Relaxed point defects in Ta5Si3 (I4/mcm)

Each is one defect in a periodic cell, named by the atoms that it adds and removes. Nearby atoms may have rearranged, and its site needn't be the most stable one. Unless it was free, the lattice is the bulk crystal's, which may come from another functional.

Cr in place of one Ta atom (CrSi18Ta29, net moment 0.8 μB), relaxed in r2SCAN:
48
Lattice="0 9.9574 0 -9.9574 0 0 4.9787 -4.9787 7.6413" pbc="T T T"
Si -1.62 3.358 0.075
Si -8.337 6.599 0.075
Ta -4.979 0 1.274
Si 0 0 1.274
Si -4.979 4.979 1.274
Cr 0 4.979 1.274
Ta -2.19 -0.756 2.549
Ta -7.768 0.756 2.549
Ta -0.757 2.192 2.55
Ta -5.735 2.789 2.549
Si -8.337 3.358 2.472
Ta -2.787 4.222 2.55
Ta -7.171 5.735 2.55
Si -1.62 6.599 2.472
Ta -4.223 7.168 2.549
Ta 0.757 7.765 2.55
Si -6.618 -1.639 2.561
Si -3.34 1.639 2.561
Ta 0 4.979 3.74
Ta -4.979 0 3.85
Si 0 0 3.819
Si -4.979 4.979 3.819
Ta -5.73 -2.788 5.103
Ta -0.751 -2.19 5.085
Si -3.34 -1.638 5.118
Ta 2.19 -0.751 5.103
Ta -2.19 0.751 5.103
Si -6.617 1.638 5.118
Ta 0.751 2.19 5.085
Ta -4.227 2.788 5.103
Si -1.638 3.34 5.071
Ta 2.788 4.227 5.085
Ta -2.788 5.73 5.085
Si 1.638 6.617 5.071
Ta 0 4.979 6.338
Ta -4.979 0 6.448
Si 0 0 6.369
Si -4.979 4.979 6.369
Ta 2.789 -4.223 7.639
Si -1.639 -3.34 7.627
Ta -4.222 -2.787 7.639
Ta 0.756 -2.19 7.639
Ta -2.192 -0.757 7.639
Ta 2.192 0.757 7.639
Ta -0.756 2.19 7.639
Ta 4.222 2.787 7.639
Si 1.639 3.34 7.627
Ta -2.789 4.223 7.639

Cr in place of one Si atom (CrSi17Ta30), relaxed in r2SCAN:
48
Lattice="0 9.9574 0 -9.9574 0 0 4.9787 -4.9787 7.6413" pbc="T T T"
Ta -4.223 2.797 0.021
Ta -7.158 4.231 0.02
Ta -2.789 5.732 0.02
Ta -5.724 7.166 0.02
Ta -4.973 0.003 1.275
Cr 0.006 0.003 1.275
Si -4.973 4.982 1.276
Ta 0.005 4.982 1.275
Ta -5.724 2.797 2.531
Ta -2.789 4.231 2.531
Ta -7.158 5.732 2.53
Ta -4.223 7.166 2.531
Si -6.615 -1.629 2.559
Ta -2.164 -0.751 2.571
Ta -7.783 0.757 2.571
Si -3.332 1.635 2.559
Ta -0.749 2.172 2.571
Si 1.637 3.34 2.559
Si -1.627 6.623 2.559
Ta 0.76 7.791 2.571
Ta -4.973 0.003 3.824
Si 0.005 0.003 3.808
Si -4.974 4.982 3.807
Ta 0.005 4.982 3.824
Ta -5.726 -2.787 5.064
Ta -0.747 -2.186 5.128
Si -3.334 -1.636 5.096
Ta 2.194 -0.749 5.128
Ta -2.184 0.755 5.128
Si -6.613 1.642 5.096
Ta 0.757 2.192 5.128
Ta -4.221 2.793 5.064
Si -1.634 3.342 5.096
Ta 2.795 4.23 5.064
Ta -2.785 5.734 5.064
Si 1.644 6.621 5.096
Ta -4.974 0.003 6.368
Si 0.005 0.003 6.385
Si -4.973 4.981 6.384
Ta 0.005 4.982 6.368
Ta 2.815 -4.221 7.621
Si -1.636 -3.344 7.633
Ta -4.219 -2.807 7.621
Si 3.352 -1.638 7.633
Si -3.342 1.644 7.633
Ta 4.229 2.812 7.621
Si 1.647 3.349 7.633
Ta -2.804 4.227 7.621
